Relaxed structures from a DFT study of P at the coincidence interface of Ir(111) with O-terminated α-quartz SiO2(0001)

They can include metastable forms and reference structures, such as a clean host or a free molecule. Learned potentials proposed many of the starting structures, and made any amorphous part.

A periodic cell (Ir78O48PSi20), relaxed in r2SCAN with the first 25 atoms held:
147
Lattice="9.5154 2.3545 0 -6.7967 7.0634 0 0.8996 0.0481 23.8872" pbc="T T T"
Ir -0.681 1.996 0.01
Ir 1.991 2.03 0.013
Ir 4.711 2.02 0.024
Ir 7.373 2.006 0.012
Ir -2.09 4.313 0.049
Ir -0.788 6.667 0.036
Ir 4.712 6.738 0.035
Ir 0.621 4.396 0.058
Si 3.661 5.939 20.969
Si 1.976 1.242 21.064
Si 6.921 3.018 21.11
Si -1.114 5.531 21.125
O 3.867 4.544 21.793
O -5.101 6.904 21.824
O 6.925 4.425 21.892
O 2.847 6.952 21.947
O -1.066 4.178 21.991
O 1.692 2.418 22.22
O -1.355 6.789 22.16
O 6.952 1.861 22.285
Ir 4.201 4.455 23.779
Ir -5.232 6.776 23.821
Ir 6.935 4.45 23.862
Ir -2.529 6.747 23.866
Ir 2.864 6.812 23.873
Ir 3.329 1.259 2.133
Ir 4.674 3.62 2.109
Ir 7.413 3.609 2.112
Ir -4.821 5.972 2.137
Ir 0.615 5.977 2.126
Ir 1.981 8.333 2.113
Ir 0.623 1.238 2.179
Ir -0.743 3.591 2.192
Ir 1.991 3.616 2.169
Ir -2.115 5.936 2.208
Ir 6.032 5.944 2.168
Ir 3.32 5.965 2.154
Ir -0.75 8.312 2.223
Ir 1.955 0.457 4.361
Ir -2.125 2.82 4.355
Ir 0.608 2.821 4.387
Ir 3.315 2.816 4.355
Ir 6.034 2.819 4.372
Ir 8.759 2.828 4.358
Ir -3.481 5.181 4.382
Ir -0.759 5.163 4.375
Ir 1.965 5.173 4.374
Ir 4.668 5.167 4.381
Ir -2.116 7.529 4.398
Ir 0.604 7.523 4.36
Ir 3.314 7.517 4.393
Ir -0.777 2.039 6.591
Ir 1.936 2.054 6.585
Ir 4.665 2.053 6.596
Ir 7.386 2.052 6.588
Ir -2.129 4.388 6.609
Ir 0.59 4.4 6.603
Ir 3.308 4.396 6.606
Ir 6.018 4.401 6.566
Ir 1.947 6.74 6.602
Ir 4.667 6.746 6.611
Ir -6.209 6.751 6.575
Ir -3.491 6.754 6.609
Ir -0.765 6.756 6.59
Ir 0.576 1.293 8.778
Ir 3.25 1.273 8.804
Ir 4.634 3.607 8.799
Ir 7.389 3.642 8.808
Ir 0.582 5.942 8.807
Ir -4.864 5.981 8.768
Ir -2.14 5.96 8.792
Ir 6.024 5.985 8.791
Ir -0.768 8.327 8.752
Ir 1.931 8.329 8.757
Ir -0.786 3.623 8.868
Ir 1.921 3.607 8.895
Ir 3.296 5.938 8.87
Ir 1.89 0.514 10.94
Ir 6.039 2.825 10.912
Ir 8.714 2.827 10.927
Ir -3.57 5.25 10.946
Ir 3.27 7.529 10.908
Ir -2.117 7.595 10.898
Ir 0.615 7.573 10.939
Ir 3.343 2.8 11.043
Ir -2.197 2.866 11.01
Ir 1.952 5.174 11.004
Ir 4.691 5.201 10.988
Ir 0.505 2.85 11.062
Ir -0.851 5.194 11.095
O 9.835 2.407 12.603
P -1.154 6.796 12.718
O 6.204 5.227 12.802
O -4.076 5.386 12.879
O 3.501 2.61 13.028
O 0.115 2.657 13.024
O 2.098 5.187 12.96
O 0.356 7.229 13.241
Si 0.129 1.223 13.764
Si 5.893 6.5 13.814
O -1.982 7.386 13.918
Si 1.252 6.01 14.017
Si 4.466 1.98 14.123
O 5.851 2.792 14.273
O 1.449 1.099 14.65
O 8.371 3.219 14.7
O -2.38 4.688 14.692
O 0.19 5.112 14.808
O 4.746 6.001 14.834
O 2.232 6.767 15.028
Si 6.962 2.958 15.448
O 3.783 1.894 15.574
Si -1.159 5.026 15.688
Si 3.495 6.131 15.832
Si 2.315 1.349 15.958
O 6.877 1.615 16.341
O 6.658 4.21 16.438
O 3.096 4.689 16.432
O -1.274 6.393 16.54
O -1.072 3.784 16.691
O -4.378 7 16.702
O 1.681 2.474 16.911
O 3.766 7.146 17.029
Si -0.56 7.596 17.361
Si 7.367 5.239 17.472
Si 2.423 3.749 17.571
Si 4.132 8.557 17.67
O 9.585 2.334 17.985
O 6.24 6.15 18.193
O 0.703 7.068 18.229
O 5.096 1.134 18.332
O 1.22 4.512 18.323
O -1.316 2.137 18.612
O 3.581 3.271 18.589
O -4.56 5.971 19.026
Si 9.145 3.335 19.176
Si 1.25 5.881 19.17
Si 4.43 2.159 19.392
Si -3.57 4.776 19.456
O 2.809 6.023 19.595
O 0.956 1.579 19.861
O -2.192 5.442 19.944
O 5.637 2.888 20.164
O 8.252 2.601 20.292
O 3.474 1.396 20.458
O 0.34 5.789 20.482
O 5.195 6.371 20.651

A periodic cell (Ir78O48PSi20), relaxed in r2SCAN with the first 25 atoms held:
147
Lattice="9.5154 2.3545 0 -6.7967 7.0634 0 0.8996 0.0481 23.8872" pbc="T T T"
Ir -0.681 1.996 0.01
Ir 1.991 2.03 0.013
Ir 4.711 2.02 0.024
Ir 7.373 2.006 0.012
Ir -2.09 4.313 0.049
Ir -0.788 6.667 0.036
Ir 4.712 6.738 0.035
Ir 0.621 4.396 0.058
Si 3.661 5.939 20.969
Si 1.976 1.242 21.064
Si 6.921 3.018 21.11
Si -1.114 5.531 21.125
O 3.867 4.544 21.793
O -5.101 6.904 21.824
O 6.925 4.425 21.892
O 2.847 6.952 21.947
O -1.066 4.178 21.991
O 1.692 2.418 22.22
O -1.355 6.789 22.16
O 6.952 1.861 22.285
Ir 4.201 4.455 23.779
Ir -5.232 6.776 23.821
Ir 6.935 4.45 23.862
Ir -2.529 6.747 23.866
Ir 2.864 6.812 23.873
Ir 3.315 1.261 2.137
Ir 4.666 3.614 2.117
Ir 7.401 3.608 2.115
Ir -4.837 5.971 2.138
Ir 0.604 5.974 2.128
Ir 3.302 5.962 2.148
Ir 1.967 8.321 2.115
Ir 0.601 1.234 2.191
Ir -0.759 3.59 2.202
Ir 1.98 3.606 2.182
Ir -2.132 5.934 2.204
Ir 6.02 5.94 2.173
Ir -0.771 8.309 2.226
Ir 1.92 0.451 4.369
Ir -2.156 2.811 4.363
Ir 0.573 2.81 4.4
Ir 3.285 2.808 4.379
Ir 6.002 2.806 4.389
Ir 8.725 2.812 4.36
Ir -3.513 5.177 4.381
Ir -0.794 5.162 4.381
Ir 1.929 5.165 4.378
Ir 4.639 5.159 4.376
Ir -2.152 7.519 4.409
Ir 0.569 7.515 4.368
Ir 3.281 7.508 4.392
Ir -0.824 2.03 6.616
Ir 1.9 2.024 6.616
Ir 4.615 2.032 6.621
Ir 7.327 2.032 6.587
Ir -2.184 4.379 6.607
Ir 0.54 4.384 6.607
Ir 3.263 4.372 6.592
Ir 5.977 4.382 6.599
Ir -3.53 6.738 6.618
Ir -0.821 6.746 6.611
Ir 1.894 6.734 6.613
Ir 4.622 6.74 6.599
Ir 3.257 9.091 6.587
Ir 0.51 1.251 8.795
Ir -0.866 3.596 8.833
Ir 4.565 3.591 8.807
Ir 7.293 3.62 8.793
Ir 3.205 5.937 8.802
Ir -4.941 5.967 8.769
Ir -2.214 5.963 8.844
Ir 0.518 5.959 8.833
Ir 5.939 5.977 8.801
Ir 1.845 8.309 8.78
Ir 3.228 1.244 8.88
Ir 1.859 3.591 8.872
Ir -0.85 8.283 8.868
Ir 8.597 2.81 10.906
Ir 4.57 5.179 10.922
Ir 1.81 0.492 10.971
Ir 0.423 2.794 10.979
Ir 3.252 2.828 11.024
Ir 5.959 2.85 10.953
Ir -3.609 5.19 10.969
Ir -0.892 5.17 10.95
Ir 1.868 5.172 10.987
Ir 3.206 7.56 11.004
Ir -2.3 2.852 11.079
Ir -2.198 7.535 11.052
Ir 0.512 7.524 11.078
O 0.092 2.648 12.91
O 1.834 5.066 12.912
O 3.341 2.835 12.986
O -2.208 7.579 13.016
O -4.194 5.266 13.073
O 6.765 5.372 13.107
O 0.608 7.416 13.072
O 1.192 0.257 13.159
P 3.689 8.017 13.161
Si 0.158 1.415 13.907
Si 4.332 1.888 13.855
Si 0.957 6.038 13.857
Si 5.885 6.327 14.031
O 5.706 2.69 14.227
O 8.332 2.995 14.38
O -0.389 5.279 14.358
O 4.52 5.676 14.62
O 3.61 1.48 15.247
O 0.967 1.939 15.174
O -2.862 4.803 15.169
O 1.899 6.283 15.157
Si 6.941 2.901 15.252
Si -1.353 5.153 15.641
Si 3.32 5.759 15.721
Si 2.197 1.293 15.984
O 6.805 4.287 16.109
O -4.929 6.793 16.193
O 6.939 1.68 16.321
O 3.121 4.292 16.362
O -1.302 6.521 16.478
O -0.988 3.905 16.6
O 3.725 6.778 16.892
Si -1.908 2.758 17.273
Si -0.54 7.663 17.326
O 2.165 2.068 17.39
Si 4.14 8.221 17.441
Si 2.537 3.609 17.711
O -0.899 1.77 18.012
O 0.658 7.009 18.195
O 5.123 1.26 18.275
O 1.279 4.442 18.287
O 2.945 8.893 18.275
O -4.12 5.717 18.419
O 6.573 5.722 18.363
O 3.704 3.474 18.809
Si 9.258 3.13 19.081
Si 1.24 5.831 19.133
Si -3.419 4.59 19.321
Si 4.439 2.175 19.422
O 2.771 6.021 19.612
O 0.93 1.516 19.873
O -2.172 5.394 19.94
O 8.169 2.688 20.17
O 5.598 2.817 20.29
O 3.451 1.344 20.403
O 0.333 5.75 20.454
O 5.141 6.433 20.51

A periodic cell (Ir77O48PSi20), relaxed in r2SCAN with the first 25 atoms held:
146
Lattice="9.5154 2.3545 0 -6.7967 7.0634 0 0.8996 0.0481 23.8872" pbc="T T T"
Ir -0.681 1.996 0.01
Ir 1.991 2.03 0.013
Ir 4.711 2.02 0.024
Ir 7.373 2.006 0.012
Ir -2.09 4.313 0.049
Ir -0.788 6.667 0.036
Ir 4.712 6.738 0.035
Ir 0.621 4.396 0.058
Si 3.661 5.939 20.969
Si 1.976 1.242 21.064
Si 6.921 3.018 21.11
Si -1.114 5.531 21.125
O 3.867 4.544 21.793
O -5.101 6.904 21.824
O 6.925 4.425 21.892
O 2.847 6.952 21.947
O -1.066 4.178 21.991
O 1.692 2.418 22.22
O -1.355 6.789 22.16
O 6.952 1.861 22.285
Ir 4.201 4.455 23.779
Ir -5.232 6.776 23.821
Ir 6.935 4.45 23.862
Ir -2.529 6.747 23.866
Ir 2.864 6.812 23.873
Ir 3.329 1.254 2.135
Ir 4.677 3.613 2.112
Ir 7.417 3.607 2.119
Ir -4.824 5.969 2.135
Ir 0.619 5.971 2.127
Ir 1.983 8.316 2.116
Ir 0.618 1.234 2.192
Ir -0.744 3.593 2.203
Ir 1.996 3.607 2.181
Ir -2.116 5.93 2.204
Ir 6.034 5.939 2.171
Ir 3.319 5.959 2.151
Ir -0.751 8.305 2.223
Ir -2.12 2.804 4.364
Ir 0.611 2.803 4.392
Ir 3.321 2.797 4.365
Ir 6.035 2.8 4.382
Ir 8.761 2.804 4.363
Ir 4.672 5.149 4.376
Ir -3.481 5.174 4.38
Ir -0.763 5.162 4.384
Ir 1.958 5.155 4.389
Ir -4.841 7.51 4.371
Ir -2.118 7.518 4.405
Ir 0.598 7.519 4.383
Ir 3.321 7.501 4.397
Ir -0.769 2.021 6.617
Ir 1.956 2.021 6.616
Ir 4.665 2.03 6.617
Ir 7.381 2.023 6.604
Ir -2.135 4.362 6.609
Ir 0.592 4.378 6.6
Ir 3.319 4.374 6.603
Ir 6.026 4.374 6.578
Ir -6.206 6.73 6.586
Ir -3.479 6.726 6.626
Ir -0.773 6.733 6.603
Ir 1.933 6.727 6.596
Ir 4.665 6.734 6.59
Ir 0.581 1.252 8.793
Ir -0.8 3.576 8.806
Ir 4.663 3.578 8.806
Ir 7.374 3.601 8.803
Ir -4.86 5.938 8.781
Ir 6.018 5.945 8.788
Ir 0.559 5.956 8.828
Ir 3.244 5.951 8.786
Ir 1.898 8.286 8.791
Ir 3.296 1.22 8.899
Ir 1.932 3.582 8.866
Ir -2.154 5.923 8.857
Ir -0.803 8.297 8.882
Ir 8.763 2.747 10.91
Ir -0.793 5.133 10.928
Ir 4.535 5.157 10.916
Ir 3.278 7.478 10.906
Ir 1.878 0.44 10.971
Ir 0.484 2.794 10.954
Ir 3.321 2.811 11.026
Ir 6.162 3.066 11.03
Ir -3.454 5.092 11.044
Ir 1.895 5.16 11.009
Ir 0.566 7.526 11.037
Ir -2.141 7.519 11.055
P 6.553 5.222 11.908
O 0.405 0.142 12.628
O -0.272 2.673 12.8
O -4.113 5.403 12.907
O 3.383 2.825 12.985
O 1.838 5.107 12.956
O 0.677 7.486 13.014
O -2.097 7.625 13.007
O 6.514 5.429 13.478
Si -0.012 1.347 13.701
Si 0.938 6.117 13.845
Si 4.396 1.913 13.865
Si 5.677 6.741 14.115
O 5.72 2.772 14.261
O -0.439 5.372 14.296
O 1.241 1.663 14.622
O 8.274 3.175 14.596
O 4.333 6.127 14.712
O -2.916 5.073 15.216
O 1.761 6.442 15.204
O 3.739 1.477 15.285
Si 6.871 2.977 15.381
Si -1.355 5.2 15.613
Si 2.231 1.279 15.811
Si 3.183 6.004 15.828
O 6.639 4.283 16.326
O -4.838 6.821 16.25
O 6.878 1.702 16.372
O -1.048 3.828 16.414
O 3.12 4.487 16.373
O -1.185 6.453 16.587
O 1.918 2.245 17.063
O 3.512 6.984 17.055
Si -2.057 2.927 17.312
Si -0.525 7.672 17.393
Si 3.999 8.439 17.514
Si 2.46 3.663 17.603
O 9.541 2.235 18.025
O 6.379 6.152 18.144
O 1.23 4.512 18.226
O 5.079 1.198 18.316
O 0.699 7.115 18.295
O -1.147 2.171 18.39
O 3.587 3.354 18.713
O -4.45 5.976 18.717
Si 9.17 3.351 19.116
Si 1.241 5.854 19.14
Si -3.545 4.798 19.35
Si 4.421 2.173 19.422
O 2.777 5.984 19.617
O 0.97 1.569 19.848
O -2.226 5.484 19.969
O 8.228 2.698 20.241
O 5.624 2.872 20.207
O 3.477 1.373 20.47
O 0.33 5.716 20.451
O 5.149 6.426 20.53

A slab (Ir78O48PSi20), relaxed in r2SCAN with the first 25 atoms held:
147
Lattice="9.5154 2.3545 0 -6.7967 7.0634 0 0 0 35.48" pbc="T T F"
Si 3.661 5.939 15.06
Si 1.976 1.242 15.155
Si 6.921 3.018 15.202
Si -1.114 5.531 15.216
O 3.867 4.544 15.885
O -5.101 6.904 15.916
O 6.925 4.425 15.984
O 2.847 6.952 16.038
O -1.066 4.178 16.082
O 1.692 2.418 16.311
O -1.355 6.789 16.251
O 6.952 1.861 16.377
Ir 4.201 4.455 17.87
Ir -5.232 6.776 17.913
Ir 0.219 2.044 17.989
Ir 2.89 2.078 17.992
Ir 5.61 2.068 18.002
Ir 8.272 2.054 17.991
Ir -3.903 4.432 18.013
Ir -1.19 4.361 18.028
Ir 1.52 4.444 18.036
Ir 6.935 4.45 17.953
Ir -2.529 6.747 17.958
Ir 0.112 6.715 18.015
Ir 2.864 6.812 17.964
O -3.566 4.309 6.336
O 4.111 2.847 6.383
O 5.463 5.349 6.432
O 1.29 6.895 6.527
P 0.468 8.326 6.734
O 8.401 2.428 6.936
O 3.338 3.908 7.271
O -1.888 2.545 7.768
Si -3.111 3.665 7.843
Si 4.123 2.67 8.002
Si -0.939 1.263 8.062
Si 1.157 6.467 8.131
O 0.638 1.579 8.305
O 0.249 7.845 8.333
O -2.323 4.985 8.466
O 3.257 1.509 8.674
O 0.293 5.239 8.739
O 5.473 2.963 8.787
O 2.624 6.419 8.753
O 5.192 5.853 8.948
Si 1.811 1.342 9.405
O 8.087 2.99 9.465
Si -1.132 5.075 9.535
Si 3.796 5.919 9.745
Si 6.567 2.941 9.986
O -5.028 6.951 10.111
O -1.149 3.712 10.418
O 3.371 4.474 10.373
O 1.766 2.422 10.603
O -1.337 6.307 10.578
O 6.391 1.69 10.925
O 6.392 4.269 10.88
O 3.807 6.963 10.983
Si 2.572 3.538 11.441
Si -5.471 6.134 11.439
Si -2.052 2.939 11.514
Si -0.691 7.358 11.616
O 2.744 9.193 12.104
O 0.718 6.802 12.187
O -2.971 3.942 12.348
O 1.411 4.301 12.271
O 3.667 2.888 12.445
O -1.034 2.177 12.49
O -4.371 6.099 12.639
O -1.71 7.733 12.809
Si -0.317 0.929 13.181
Si 1.283 5.644 13.156
Si -3.571 4.939 13.439
Si 4.47 1.984 13.518
O 2.774 5.873 13.712
O 1.029 1.482 13.884
O 5.649 2.844 14.223
O -2.347 5.596 14.222
O 8.242 2.702 14.34
O 0.282 5.578 14.419
O 5.077 6.527 14.563
O 3.494 1.456 14.688
Ir -1.188 1.298 20.098
Ir 4.237 1.305 20.116
Ir 5.588 3.658 20.107
Ir -3.915 6.014 20.118
Ir 1.525 6.014 20.111
Ir 4.231 6.008 20.133
Ir 2.892 8.371 20.096
Ir 1.532 1.28 20.175
Ir -2.566 3.63 20.155
Ir 0.165 3.638 20.182
Ir 2.902 3.655 20.163
Ir -1.208 5.981 20.189
Ir 0.158 8.353 20.214
Ir 0.163 0.497 22.354
Ir -1.202 2.848 22.352
Ir 1.528 2.85 22.383
Ir 6.959 2.848 22.384
Ir 4.241 2.85 22.355
Ir -2.561 5.212 22.375
Ir 0.16 5.202 22.366
Ir 2.889 5.209 22.366
Ir 5.596 5.2 22.375
Ir -3.92 7.552 22.36
Ir -1.192 7.562 22.394
Ir 1.526 7.556 22.358
Ir 4.24 7.553 22.383
Ir 0.165 2.066 24.597
Ir 2.883 2.067 24.604
Ir 5.6 2.067 24.607
Ir 8.319 2.071 24.6
Ir -3.917 4.419 24.602
Ir -1.198 4.418 24.601
Ir 1.523 4.419 24.598
Ir 4.241 4.419 24.601
Ir 6.96 4.42 24.597
Ir -5.275 6.774 24.594
Ir -2.558 6.774 24.601
Ir 0.166 6.776 24.6
Ir 2.882 6.775 24.595
Ir -1.197 1.284 26.803
Ir 1.523 1.282 26.811
Ir 4.242 1.28 26.801
Ir -2.558 3.641 26.805
Ir 0.163 3.636 26.804
Ir 2.881 3.637 26.813
Ir 5.599 3.638 26.806
Ir -3.919 5.99 26.811
Ir -1.193 5.992 26.807
Ir 1.524 5.995 26.795
Ir 4.239 5.991 26.821
Ir 0.165 8.346 26.823
Ir 2.882 8.349 26.8
Ir 0.164 0.5 28.976
Ir -1.196 2.849 28.975
Ir 1.523 2.857 28.983
Ir 4.243 2.85 28.975
Ir 6.958 2.857 28.981
Ir -2.553 5.214 28.978
Ir 0.166 5.204 28.975
Ir 2.878 5.206 28.98
Ir 5.608 5.207 28.98
Ir -3.912 7.562 28.978
Ir -1.197 7.557 28.979
Ir 1.528 7.562 28.978
Ir 4.238 7.559 28.982

A slab (Ir78O48PSi20), relaxed in r2SCAN with the first 25 atoms held:
147
Lattice="9.5154 2.3545 0 -6.7967 7.0634 0 0 0 35.48" pbc="T T F"
Si 3.661 5.939 15.06
Si 1.976 1.242 15.155
Si 6.921 3.018 15.202
Si -1.114 5.531 15.216
O 3.867 4.544 15.885
O -5.101 6.904 15.916
O 6.925 4.425 15.984
O 2.847 6.952 16.038
O -1.066 4.178 16.082
O 1.692 2.418 16.311
O -1.355 6.789 16.251
O 6.952 1.861 16.377
Ir 4.201 4.455 17.87
Ir -5.232 6.776 17.913
Ir 0.219 2.044 17.989
Ir 2.89 2.078 17.992
Ir 5.61 2.068 18.002
Ir 8.272 2.054 17.991
Ir -3.903 4.432 18.013
Ir -1.19 4.361 18.028
Ir 1.52 4.444 18.036
Ir 6.935 4.45 17.953
Ir -2.529 6.747 17.958
Ir 0.112 6.715 18.015
Ir 2.864 6.812 17.964
O -1.04 1.634 6.502
O 3.731 2.913 6.501
O -4.229 4.867 6.528
O 0.674 6.348 6.513
O -1.4 2.831 7.516
O -4.853 6.013 7.462
O 0.121 7.464 7.532
O 3.146 3.933 7.602
Si -0.588 1.527 8.053
Si 4.142 2.726 8.055
Si -3.88 4.882 8.11
Si 0.96 6.188 8.097
O 0.941 1.609 8.492
O 5.607 3.061 8.581
O -2.447 5.327 8.649
O 2.395 6.425 8.743
O 3.526 1.545 8.962
O 0.173 5.12 9.01
O 8.185 2.908 9.094
O 4.988 6.157 9.126
Si 2.06 1.341 9.618
Si 6.705 2.781 9.727
Si -1.277 5.021 9.713
Si 3.526 6.044 9.822
O -4.831 6.917 10.247
O -1.458 3.533 10.309
O -0.257 8.36 10.318
O 3.299 4.566 10.438
O 1.865 2.394 10.829
O 6.531 3.851 10.934
O -1.367 6.074 10.937
O 3.447 7.107 11.033
Si -2.211 2.787 11.532
Si -5.53 6.186 11.522
Si -0.686 7.406 11.544
Si 2.509 3.68 11.555
O -6.775 7.065 12.05
O 1.281 4.503 12.216
O -3.249 3.761 12.281
O 0.667 7.042 12.357
O -1.78 8.107 12.487
O -1.098 2.33 12.598
O 3.566 3.221 12.683
O -4.463 6.012 12.728
Si -0.341 1.057 13.213
Si 1.255 5.794 13.2
Si -3.583 4.847 13.437
Si 4.416 2.133 13.512
O 2.785 5.937 13.696
O 1.01 1.569 13.916
O -2.246 5.497 14.062
O 8.233 2.719 14.318
O 5.638 2.868 14.254
O 0.323 5.647 14.501
O 3.489 1.397 14.613
O 5.119 6.504 14.639
Ir -1.186 1.299 20.097
Ir 4.239 1.304 20.115
Ir 5.589 3.658 20.107
Ir -3.913 6.014 20.118
Ir 1.524 6.012 20.112
Ir 4.231 6.007 20.132
Ir 2.894 8.371 20.095
Ir 1.533 1.28 20.175
Ir -2.565 3.631 20.155
Ir 0.166 3.639 20.185
Ir 2.901 3.654 20.164
Ir -1.205 5.982 20.192
Ir 0.16 8.352 20.214
Ir 0.164 0.497 22.353
Ir -1.204 2.844 22.352
Ir 1.531 2.848 22.384
Ir 6.96 2.849 22.382
Ir 4.243 2.851 22.354
Ir -2.561 5.213 22.376
Ir 0.161 5.202 22.374
Ir 2.895 5.208 22.366
Ir 5.598 5.199 22.373
Ir -3.917 7.553 22.359
Ir -1.191 7.567 22.394
Ir 1.529 7.557 22.358
Ir 4.242 7.552 22.38
Ir 0.173 2.069 24.592
Ir 2.887 2.066 24.603
Ir 5.603 2.065 24.609
Ir 8.321 2.073 24.598
Ir -3.916 4.418 24.602
Ir -1.194 4.42 24.601
Ir 1.522 4.419 24.598
Ir 4.24 4.421 24.602
Ir 6.966 4.422 24.599
Ir -5.273 6.773 24.595
Ir -2.557 6.768 24.596
Ir 0.168 6.773 24.599
Ir 2.878 6.779 24.59
Ir -1.205 1.29 26.801
Ir 1.531 1.283 26.805
Ir 4.256 1.286 26.8
Ir -2.56 3.627 26.807
Ir 0.166 3.631 26.803
Ir 2.9 3.639 26.814
Ir 5.603 3.638 26.801
Ir -3.917 5.986 26.807
Ir -1.194 5.993 26.804
Ir 1.532 5.997 26.793
Ir 4.243 5.979 26.817
Ir 0.158 8.358 26.823
Ir 2.882 8.352 26.795
Ir 0.173 0.5 28.973
Ir -1.165 2.87 28.966
Ir 1.523 2.852 28.98
Ir -2.555 5.217 28.976
Ir 0.167 5.203 28.97
Ir 2.85 5.218 28.97
Ir -1.19 7.522 28.97
Ir -3.911 7.554 28.975
Ir 1.537 7.562 28.975
Ir 4.236 7.565 28.978
Ir 4.187 2.811 29.061
Ir 7.028 2.823 29.063
Ir 5.599 5.276 29.065
P 5.606 3.633 30.663

A slab (Ir78O48PSi20), relaxed in r2SCAN with the first 25 atoms held:
147
Lattice="9.5154 2.3545 0 -6.7967 7.0634 0 0 0 35.48" pbc="T T F"
Si 3.661 5.939 15.06
Si 1.976 1.242 15.155
Si 6.921 3.018 15.202
Si -1.114 5.531 15.216
O 3.867 4.544 15.885
O -5.101 6.904 15.916
O 6.925 4.425 15.984
O 2.847 6.952 16.038
O -1.066 4.178 16.082
O 1.692 2.418 16.311
O -1.355 6.789 16.251
O 6.952 1.861 16.377
Ir 4.201 4.455 17.87
Ir -5.232 6.776 17.913
Ir 0.219 2.044 17.989
Ir 2.89 2.078 17.992
Ir 5.61 2.068 18.002
Ir 8.272 2.054 17.991
Ir -3.903 4.432 18.013
Ir -1.19 4.361 18.028
Ir 1.52 4.444 18.036
Ir 6.935 4.45 17.953
Ir -2.529 6.747 17.958
Ir 0.112 6.715 18.015
Ir 2.864 6.812 17.964
O 4.614 2.732 6.408
O -4.447 4.672 6.654
O 1.698 9.113 6.781
O 1.794 6.469 7.098
O -4.864 5.964 7.442
P 1.142 7.821 7.56
O 2.646 3.975 7.69
O -0.309 7.722 7.722
Si 3.892 2.876 7.806
Si -3.932 4.853 8.197
Si 1.704 5.175 8.15
Si 8.823 2.774 8.274
O 3.192 1.523 8.427
O 0.167 4.779 8.469
O -2.416 5.159 8.513
O 0.603 1.274 8.624
O 7.518 3.561 8.778
O 1.938 8.302 8.904
O 4.904 3.349 9.016
O 4.907 6.274 9.309
Si 1.993 1.404 9.471
Si -1.094 5.038 9.451
O 2.235 5.812 9.526
Si 6.3 3.181 9.788
Si 3.623 6.054 10.282
O -1.281 3.739 10.399
O -1.03 6.31 10.443
O -4.666 7.12 10.387
O 6.48 1.758 10.535
O 1.994 2.697 10.461
O 6.437 4.242 11
O 3.73 4.726 11.178
O 3.512 7.346 11.217
Si -0.558 7.507 11.416
Si -2.178 3.082 11.557
Si 2.608 3.646 11.625
Si -5.484 6.444 11.618
O 0.041 0.316 11.983
O -3.208 4.152 12.196
O 0.768 7.003 12.225
O 1.316 4.399 12.275
O -1.677 7.855 12.558
O -1.194 2.542 12.733
O 3.427 2.783 12.697
O -4.539 6.264 12.932
Si 1.255 5.767 13.148
Si -0.383 1.25 13.231
Si 4.46 1.9 13.538
Si -3.642 5.021 13.478
O 2.758 5.907 13.726
O 0.984 1.675 13.974
O -2.316 5.578 14.174
O 5.629 2.764 14.264
O 8.234 2.789 14.299
O 0.275 5.676 14.43
O 5.101 6.507 14.6
O 3.526 1.272 14.711
Ir -1.188 1.297 20.098
Ir 4.239 1.303 20.117
Ir 5.588 3.657 20.107
Ir -3.915 6.014 20.118
Ir 1.526 6.013 20.111
Ir 4.231 6.007 20.133
Ir 2.893 8.37 20.096
Ir 1.533 1.279 20.175
Ir -2.566 3.629 20.155
Ir 0.166 3.637 20.181
Ir 2.902 3.654 20.163
Ir -1.207 5.981 20.189
Ir 0.159 8.352 20.214
Ir 0.164 0.496 22.354
Ir -1.201 2.846 22.352
Ir 1.529 2.849 22.383
Ir 4.242 2.849 22.355
Ir 6.96 2.847 22.384
Ir -2.56 5.211 22.375
Ir 0.161 5.201 22.366
Ir 2.89 5.208 22.366
Ir 5.597 5.199 22.375
Ir -3.919 7.551 22.36
Ir -1.191 7.561 22.394
Ir 1.527 7.555 22.358
Ir 4.241 7.551 22.383
Ir 0.166 2.064 24.597
Ir 2.884 2.065 24.604
Ir 5.601 2.066 24.607
Ir 8.32 2.07 24.6
Ir -3.917 4.418 24.602
Ir -1.197 4.416 24.601
Ir 1.524 4.418 24.598
Ir 4.242 4.418 24.601
Ir 6.961 4.419 24.597
Ir -5.274 6.772 24.594
Ir -2.558 6.772 24.601
Ir 0.166 6.774 24.6
Ir 2.883 6.774 24.595
Ir -1.196 1.283 26.803
Ir 1.524 1.28 26.811
Ir 4.243 1.279 26.801
Ir -2.557 3.639 26.805
Ir 0.164 3.634 26.804
Ir 2.882 3.635 26.813
Ir 5.6 3.636 26.806
Ir -3.918 5.988 26.811
Ir -1.192 5.99 26.807
Ir 1.525 5.993 26.795
Ir 4.24 5.989 26.821
Ir 0.166 8.345 26.823
Ir 2.882 8.347 26.8
Ir 0.164 0.498 28.976
Ir -1.194 2.847 28.975
Ir 4.244 2.848 28.975
Ir 1.524 2.855 28.983
Ir 6.959 2.855 28.981
Ir -2.553 5.212 28.978
Ir 0.166 5.202 28.975
Ir 2.879 5.204 28.98
Ir 5.609 5.205 28.98
Ir -3.912 7.56 28.978
Ir -1.196 7.555 28.979
Ir 1.529 7.56 28.977
Ir 4.239 7.557 28.982
